Relaxed structures from a DFT study of a free-standing (100) film of 6 cation layers cut from polar orthorhombic (Pca21) Hf0.5Zr0.5O2; polar axis c, Hf and Zr in alternate planes, 1×2 cell, bare, doped with 2 N for O and 1 O vacancy per 51 Å² cell

They can include metastable forms, forms that only their symmetry keeps from distorting, and reference structures, such as a clean host or a free molecule. Many lattices were held, and may come from another functional. Learned potentials proposed many of the starting structures, and made any amorphous part.

A film (12 Hf, 2 N, 45 O and 12 Zr atoms), relaxed in r2SCAN+rVV10:
71
Lattice="5.0387 0 0 0 10.1229 0 0 0 29.5" pbc="T T F"
O 4.96 0.272 7.036
O 2.443 2.662 6.993
O 2.442 7.715 7.112
O 4.976 5.344 7.158
Zr 1.244 3.981 7.909
Zr 1.195 9.076 7.885
Hf 3.696 1.47 8.045
Hf 3.703 6.521 8.173
O 4.858 2.934 8.766
O 4.882 8.008 8.824
O 2.432 0.119 8.996
O 2.417 5.169 9.07
O 2.467 2.614 9.606
O 4.892 0.427 9.705
O 2.52 7.646 9.789
O 4.861 5.502 9.861
Zr 3.825 9.004 10.546
Zr 3.765 3.895 10.551
Hf 1.353 1.33 10.735
Hf 1.344 6.382 10.89
O 0.256 2.925 11.416
O 0.195 7.966 11.509
O 2.591 0.011 11.759
O 2.632 5.067 11.836
O 2.629 2.516 12.195
O 0.144 0.344 12.323
O 0.185 5.424 12.533
O 2.52 7.537 12.465
Zr 1.283 3.775 13.195
Zr 1.181 8.885 13.223
Hf 3.665 1.201 13.382
Hf 3.663 6.24 13.582
O 4.779 2.8 14.06
O 4.822 7.829 14.211
O 2.472 9.995 14.429
O 2.37 4.941 14.513
O 2.406 2.367 14.811
O 4.939 0.207 14.921
O 4.82 5.271 15.193
O 2.447 7.433 15.18
Zr 3.787 3.595 15.838
Zr 3.816 8.827 15.863
Hf 1.369 1.078 16.042
Hf 1.303 6.122 16.253
O 0.32 2.669 16.722
O 4.892 7.497 16.983
O 2.682 4.837 17.092
O 2.497 9.855 17.08
O 2.748 2.255 17.44
O 5.033 10.115 17.507
O 0.246 5.043 17.899
O 2.218 7.209 17.957
Zr 1.472 3.522 18.525
Zr 0.925 8.641 18.621
Hf 3.638 0.894 18.726
Hf 3.738 6.062 18.658
O 0.029 2.385 19.47
O 4.636 7.52 19.737
N 2.358 9.661 19.691
N 2.585 4.822 19.793
O 2.578 2.185 20.092
O 4.874 10.016 20.244
Hf 1.264 1.037 21.106
O 4.954 5.039 21.081
Zr 3.39 8.85 21.202
Zr 3.953 3.333 21.258
Hf 1.754 5.466 21.502
O 2.312 7.316 21.779
O 0.075 2.101 22.235
O 2.515 0.105 22.305
O 2.592 4.038 22.507

A film (12 Hf, 2 N, 45 O and 12 Zr atoms), relaxed in r2SCAN+rVV10:
71
Lattice="5.0387 0 0 0 10.1229 0 0 0 29.6" pbc="T T F"
O 4.875 0.839 7.038
O 4.868 5.89 7.007
O 2.356 3.163 7.23
O 2.355 8.234 7.2
Zr 1.108 4.649 7.891
Zr 1.118 9.707 7.901
Hf 3.659 7.055 8.148
Hf 3.659 1.987 8.181
O 4.912 3.425 8.783
O 4.906 8.489 8.765
O 2.534 0.476 9.087
O 2.537 5.538 9.069
O 0.03 5.876 9.632
O 0.03 0.81 9.678
O 2.713 7.933 9.929
O 2.722 2.859 9.982
Zr 3.975 4.391 10.545
Zr 3.959 9.444 10.561
Hf 1.46 1.616 10.919
Hf 1.463 6.686 10.873
O 0.219 8.201 11.433
O 0.206 3.129 11.468
O 2.538 5.166 11.846
O 2.535 0.108 11.866
O 0.001 0.49 12.33
O 0.018 5.551 12.256
O 2.381 7.584 12.594
O 2.354 2.494 12.691
Zr 1.073 4.011 13.228
Zr 1.097 9.076 13.235
Hf 3.597 6.297 13.537
Hf 3.593 1.222 13.638
O 4.854 7.811 14.109
O 4.862 2.739 14.194
O 2.53 4.793 14.533
O 2.49 9.874 14.567
O 0.013 5.183 14.919
O 5.021 0.101 15.022
O 2.663 7.224 15.203
O 2.649 2.163 15.391
Zr 3.955 3.662 15.917
Zr 3.972 8.631 15.921
Hf 1.477 5.939 16.196
Hf 1.42 0.884 16.32
O 0.284 7.458 16.811
O 0.004 2.277 16.975
O 2.542 4.494 17.196
O 2.67 9.631 17.191
O 0.018 4.826 17.601
O 2.608 7.007 17.749
O 0.157 9.823 17.736
O 2.24 1.818 18.165
Zr 1.347 8.339 18.619
Zr 0.952 3.297 18.688
Hf 3.772 0.646 18.827
Hf 3.62 5.665 18.853
O 0.002 7.121 19.545
O 4.621 2.219 19.789
N 2.317 4.338 19.822
N 2.558 9.537 19.882
O 2.591 6.915 20.335
O 4.832 4.695 20.437
O 5 9.749 20.586
Zr 3.356 3.488 21.274
Hf 1.25 5.799 21.288
Zr 3.931 8.15 21.265
Hf 1.658 0.085 21.518
O 2.25 1.904 21.703
O 0.233 7.152 22.305
O 2.45 4.783 22.471
O 2.736 9.012 22.593

A film (12 Hf, 2 N, 45 O and 12 Zr atoms), relaxed in r2SCAN+rVV10:
71
Lattice="5.0387 0 0 0 10.1229 0 0 0 29.3" pbc="T T F"
O 2.54 2.312 6.996
O 2.545 7.389 6.978
O 0.043 5.029 7.123
O 0.044 10.092 7.147
Zr 1.334 3.628 7.876
Zr 1.342 8.688 7.884
Hf 3.788 1.147 8.106
Hf 3.786 6.208 8.083
O 4.891 2.687 8.774
O 4.898 7.737 8.773
O 2.47 4.884 8.996
O 2.471 9.946 9.023
O 2.483 2.346 9.608
O 2.481 7.406 9.579
O 4.866 5.287 9.838
O 4.873 0.231 9.871
Zr 3.79 3.633 10.512
Zr 3.783 8.691 10.51
Hf 1.393 1.095 10.811
Hf 1.368 6.173 10.783
O 0.345 2.781 11.418
O 0.351 7.866 11.418
O 2.7 4.896 11.756
O 2.73 9.955 11.79
O 2.735 2.344 12.211
O 2.729 7.423 12.16
O 0.304 5.327 12.492
O 0.349 0.306 12.558
Zr 1.356 3.602 13.148
Zr 1.393 8.687 13.169
Hf 3.74 6.138 13.413
Hf 3.792 1.102 13.498
O 4.78 2.826 14.103
O 4.829 7.815 14.058
O 2.379 4.907 14.402
O 2.481 9.948 14.474
O 2.387 2.348 14.847
O 2.397 7.411 14.762
O 4.753 5.349 15.14
O 4.902 0.229 15.213
Zr 3.691 3.674 15.829
Zr 3.77 8.65 15.794
Hf 1.328 6.167 16.026
Hf 1.459 1.04 16.155
O 0.396 7.894 16.809
O 0.025 2.522 16.865
O 2.455 4.825 16.981
N 2.87 9.937 17.16
O 2.802 7.316 17.386
O 2.491 2.452 17.465
O 0.09 5.252 17.68
O 0.653 0.358 18.151
Hf 3.889 1.22 18.292
Zr 1.552 8.645 18.411
Zr 1.241 3.747 18.504
Hf 3.883 6.321 18.825
O 4.601 2.835 19.435
O 2.349 5.168 19.573
N 0.114 7.746 19.601
O 3.774 0.472 20.163
O 2.631 7.738 20.175
O 1.97 2.706 20.309
O 4.822 5.21 20.431
Hf 0.396 1.604 20.959
Hf 1.242 6.429 21.129
Zr 4.289 8.754 21.139
Zr 3.368 3.968 21.198
O 0.882 9.922 21.513
O 4.464 2.661 22.239
O 2.327 5.212 22.262
O 0.026 7.391 22.322

A film (12 Hf, 2 N, 45 O and 12 Zr atoms), relaxed in r2SCAN+rVV10:
71
Lattice="5.0387 0 0 0 10.1229 0 0 0 29.2" pbc="T T F"
O 2.464 2.289 6.977
O 2.445 7.315 6.989
O 5.003 10.049 7.129
O 4.991 4.986 7.179
Zr 1.262 3.575 7.898
Zr 1.25 8.634 7.879
Hf 3.705 1.103 8.085
Hf 3.684 6.162 8.122
O 4.803 2.644 8.785
O 4.781 7.714 8.769
O 2.389 9.901 8.99
O 2.366 4.841 9.064
O 2.387 2.306 9.563
O 2.36 7.37 9.587
O 4.779 0.192 9.843
O 4.753 5.28 9.912
Zr 3.688 3.578 10.523
Zr 3.7 8.641 10.495
Hf 1.288 1.072 10.78
Hf 1.293 6.122 10.834
O 0.282 2.781 11.409
O 0.282 7.831 11.425
O 2.632 9.926 11.75
O 2.644 4.856 11.86
O 2.667 2.321 12.118
O 2.713 7.394 12.139
O 0.242 0.248 12.499
O 0.263 5.347 12.585
Zr 1.335 8.657 13.111
Zr 1.312 3.57 13.156
Hf 3.672 1.046 13.44
Hf 3.635 6.076 13.496
O 4.66 2.817 14.017
O 4.911 7.671 14.235
O 2.351 9.924 14.42
O 2.19 4.891 14.602
O 2.403 7.451 14.628
O 2.273 2.306 14.672
O 4.738 0.328 15.141
O 4.517 5.345 15.257
Zr 3.67 3.505 15.731
Zr 3.623 8.701 15.788
Hf 1.103 6.449 15.882
Hf 1.298 1.168 16.165
O 0.238 2.832 16.71
O 0.148 7.94 16.871
O 2.689 10.025 17.053
N 2.634 7.303 17.265
N 2.663 2.556 17.369
O 0.471 5.388 17.602
O 0.278 0.301 17.806
Zr 1.501 8.746 18.414
Zr 1.325 3.715 18.482
Hf 3.733 1.254 18.648
Hf 4.001 6.451 18.568
O 2.883 4.905 19.107
O 4.977 2.655 19.471
O 2.439 0.006 19.622
O 0.116 7.785 19.575
O 2.636 7.566 20.11
O 2.488 2.561 20.201
O 0.148 5.218 20.242
O 4.829 0.258 20.476
Zr 3.815 3.919 21.028
Hf 1.221 1.371 21.23
Hf 1.21 6.572 21.18
Zr 3.688 8.995 21.257
O 2.561 5.253 21.893
O 0.022 2.728 22.094
O 2.381 0.055 22.223
O 5.006 7.75 22.191

A film (12 Hf, 2 N, 45 O and 12 Zr atoms), relaxed in r2SCAN+rVV10:
71
Lattice="5.0387 0 0 0 10.1229 0 0 0 29.3" pbc="T T F"
O 4.865 5.316 6.993
O 2.337 7.679 7.035
O 4.96 0.327 7.221
O 2.495 2.75 7.427
Zr 1.138 4.156 7.98
Hf 3.641 6.53 8.049
Zr 1.184 9.063 7.97
Hf 3.75 1.485 8.362
O 4.78 7.987 8.75
O 0.069 2.855 9.001
O 2.396 0.111 9.134
O 2.574 5.099 9.151
O 0.067 5.427 9.555
O 2.441 7.631 9.628
O 4.888 0.282 9.848
O 2.9 2.382 10.297
Zr 3.756 8.844 10.595
Zr 4.079 4.032 10.687
Hf 1.319 1.197 10.842
Hf 1.438 6.256 10.845
O 0.334 7.971 11.375
O 0.487 2.839 11.609
O 2.704 0.06 11.929
O 2.557 4.828 11.926
N 0.026 5.377 12.196
O 2.681 7.497 12.193
O 0.277 0.284 12.532
Zr 1.277 8.681 13.199
Zr 0.986 4.002 13.382
Hf 3.68 6.14 13.507
Hf 3.734 0.936 13.64
O 4.57 2.705 13.988
O 4.676 7.905 14.052
O 2.417 4.874 14.562
O 2.316 9.859 14.58
O 2.291 2.251 14.733
O 2.308 7.352 14.847
N 4.916 5.136 14.953
O 4.741 0.199 15.217
Zr 3.703 3.577 15.762
Zr 3.662 8.555 15.882
Hf 1.356 1.009 16.144
Hf 1.313 6.022 16.126
O 0.262 2.69 16.682
O 0.271 7.753 16.715
O 2.664 4.789 17.137
O 2.674 9.86 17.15
O 2.611 2.215 17.51
O 2.654 7.315 17.538
O 0.249 0.152 17.824
O 0.22 5.204 17.797
Zr 1.257 3.509 18.462
Zr 1.26 8.576 18.496
Hf 3.679 0.947 18.764
Hf 3.671 5.999 18.771
O 4.769 2.585 19.385
O 4.796 7.617 19.411
O 2.341 4.754 19.704
O 2.374 9.812 19.717
O 2.405 2.183 20.274
O 2.417 7.245 20.289
O 4.788 5.044 20.457
O 4.815 10.095 20.454
Zr 3.709 3.505 21.22
Zr 3.722 8.566 21.232
Hf 1.279 0.903 21.336
Hf 1.266 5.968 21.329
O 0.01 2.307 22.104
O 0.019 7.372 22.124
O 2.446 4.708 22.296
O 2.465 9.775 22.307

A film (12 Hf, 2 N, 45 O and 12 Zr atoms), relaxed in r2SCAN+rVV10:
71
Lattice="5.0387 0 0 0 10.1229 0 0 0 29.3" pbc="T T F"
O 4.904 0.253 7.023
O 2.369 2.622 7.057
O 5.005 5.403 7.194
O 2.563 7.836 7.437
Zr 1.212 4.022 7.973
Zr 1.186 9.223 8.001
Hf 3.672 1.474 8.067
Hf 3.811 6.556 8.354
O 4.824 2.921 8.75
O 0.157 7.89 9.03
O 2.454 5.188 9.112
O 2.611 0.043 9.176
O 0.107 0.355 9.586
O 2.489 2.576 9.658
O 4.961 5.314 9.798
O 2.99 7.429 10.322
Zr 3.806 3.802 10.595
Zr 4.148 9.089 10.73
Hf 1.36 6.267 10.811
Hf 1.482 1.188 10.866
O 0.353 2.886 11.379
O 0.594 7.918 11.612
O 2.708 5.115 11.9
O 2.629 9.892 11.94
O 2.707 2.437 12.223
N 0.105 0.306 12.252
O 0.262 5.346 12.466
Zr 1.279 3.659 13.183
Zr 1.11 8.974 13.406
Hf 3.724 1.112 13.468
Hf 3.697 6.067 13.602
O 4.573 7.854 13.951
O 4.743 2.804 14.078
O 2.345 4.804 14.539
N 2.255 7.374 14.637
O 2.46 10.029 14.575
O 2.357 2.336 14.874
O 4.964 0.093 14.984
O 4.755 5.289 15.141
Zr 3.604 8.575 15.741
Zr 3.677 3.571 15.872
Hf 1.36 1.032 16.145
Hf 1.35 6.139 16.06
O 0.25 2.701 16.71
O 0.221 7.792 16.666
O 2.64 4.853 17.114
O 2.681 9.9 17.12
O 2.627 2.291 17.536
O 2.6 7.338 17.461
O 0.232 0.199 17.777
O 0.195 5.222 17.776
Zr 1.23 8.615 18.434
Zr 1.231 3.575 18.477
Hf 3.661 6.048 18.723
Hf 3.669 0.975 18.758
O 4.792 2.586 19.402
O 4.755 7.678 19.357
O 2.369 4.789 19.687
O 2.332 9.851 19.68
O 2.385 7.283 20.236
O 2.419 2.215 20.286
O 4.782 0.011 20.431
O 4.815 5.063 20.412
Zr 3.719 3.541 21.211
Zr 3.694 8.598 21.19
Hf 1.259 0.939 21.309
Hf 1.268 6.002 21.304
O 0.012 2.344 22.107
O 5.032 7.398 22.075
O 2.459 4.759 22.277
O 2.436 9.796 22.273

A film (12 Hf, 2 N, 45 O and 12 Zr atoms), relaxed in r2SCAN+rVV10:
71
Lattice="5.0387 0 0 0 10.1229 0 0 0 29.2" pbc="T T F"
O 4.899 5.349 6.977
O 2.367 7.726 7.008
O 4.96 0.36 7.108
O 2.523 2.791 7.36
Zr 1.162 4.182 7.948
Zr 1.179 9.126 7.897
Hf 3.662 6.575 8.015
Hf 3.768 1.507 8.274
O 4.839 7.995 8.703
O 2.416 0.148 9.048
O 0.111 2.844 8.951
O 2.599 5.126 9.107
O 0.095 5.419 9.565
O 2.516 7.643 9.616
O 4.932 0.272 9.72
O 2.945 2.395 10.226
Zr 3.816 8.885 10.584
Zr 4.109 4.006 10.654
Hf 1.315 1.227 10.755
Hf 1.521 6.278 10.788
O 0.33 7.896 11.326
O 0.57 2.908 11.539
O 2.662 0.078 11.835
O 2.649 4.872 11.883
O 0.11 5.382 12.158
O 2.697 7.516 12.164
O 0.198 0.254 12.355
Zr 1.285 8.726 13.137
Zr 1.106 3.868 13.453
Hf 3.746 6.169 13.489
Hf 3.667 0.987 13.564
O 4.533 2.751 13.852
O 4.746 7.896 14.005
O 2.462 4.972 14.505
O 2.315 9.861 14.498
N 2.209 2.326 14.564
O 2.391 7.379 14.796
N 4.983 5.116 14.858
O 4.741 0.233 15.086
Zr 3.642 3.569 15.67
Zr 3.679 8.626 15.844
Hf 1.334 1.083 16.035
Hf 1.326 6.069 16.061
O 0.191 2.703 16.634
O 0.28 7.782 16.636
O 2.666 4.832 17.061
O 2.64 9.919 17.059
O 2.573 2.267 17.429
O 2.661 7.372 17.481
O 0.188 0.145 17.721
O 0.224 5.259 17.723
Zr 1.232 3.56 18.389
Zr 1.247 8.628 18.425
Hf 3.665 0.997 18.673
Hf 3.666 6.038 18.702
O 4.761 2.616 19.318
O 4.805 7.642 19.345
O 2.334 4.793 19.629
O 2.371 9.859 19.631
O 2.392 2.227 20.2
O 2.421 7.284 20.224
O 4.817 0.006 20.362
O 4.785 5.074 20.38
Zr 3.7 3.541 21.149
Zr 3.722 8.607 21.155
Hf 1.269 0.945 21.257
Hf 1.26 6.009 21.253
O 5.035 2.338 22.034
O 0.013 7.412 22.053
O 2.437 4.748 22.221
O 2.46 9.817 22.223

A film (12 Hf, 2 N, 45 O and 12 Zr atoms), relaxed in r2SCAN+rVV10:
71
Lattice="5.0387 0 0 0 10.1229 0 0 0 29.4" pbc="T T F"
O 4.788 0.802 7.013
O 4.829 5.937 6.982
O 2.269 3.111 7.185
O 2.379 8.299 7.337
Zr 1.046 4.63 7.827
Zr 1.082 9.771 7.94
Hf 3.603 1.981 8.163
Hf 3.676 7.073 8.21
O 4.819 3.448 8.715
O 5.01 8.447 8.864
O 2.431 5.587 9.01
O 2.55 0.455 9.169
O 0.055 0.845 9.589
O 4.979 5.813 9.554
O 2.649 2.912 9.916
O 2.917 7.815 10.199
Zr 3.888 4.372 10.559
Zr 4.054 9.511 10.629
Hf 1.348 6.643 10.708
Hf 1.439 1.604 10.941
O 0.238 3.229 11.372
O 0.494 8.249 11.484
O 2.517 0.055 11.91
O 2.532 5.467 11.904
N 5.003 0.592 12.24
O 0.004 5.618 12.151
O 2.42 2.629 12.566
Zr 1.056 4.104 13.216
Zr 0.968 9.33 13.249
Hf 3.566 1.319 13.591
Hf 3.729 6.227 13.653
O 4.593 8.021 13.911
O 4.877 2.788 14.101
O 2.501 4.803 14.548
O 2.43 9.981 14.571
N 5.033 5.272 14.836
O 4.967 0.178 14.98
O 2.495 7.318 15.025
O 2.664 2.229 15.318
Zr 3.846 8.745 15.839
Zr 3.964 3.743 15.862
Hf 1.428 5.979 16.173
Hf 1.421 0.963 16.261
O 0.185 7.562 16.673
O 0.171 2.475 16.81
O 2.543 4.533 17.196
O 2.529 9.597 17.182
O 0.02 4.931 17.604
O 0.002 9.959 17.652
O 2.421 6.988 17.829
O 2.333 1.859 17.992
Zr 1.079 8.403 18.518
Zr 1.056 3.357 18.567
Hf 3.597 0.606 18.911
Hf 3.575 5.673 18.85
O 4.829 7.183 19.437
O 4.836 2.113 19.514
O 2.45 4.25 19.8
O 2.415 9.315 19.799
O 4.972 4.536 20.359
O 4.942 9.6 20.41
O 2.582 6.685 20.547
O 2.625 1.599 20.661
Zr 3.877 3.011 21.338
Zr 3.852 8.065 21.305
Hf 1.375 0.352 21.492
Hf 1.388 5.424 21.452
O 0.154 1.802 22.241
O 0.13 6.845 22.189
O 2.613 4.206 22.413
O 2.586 9.21 22.418
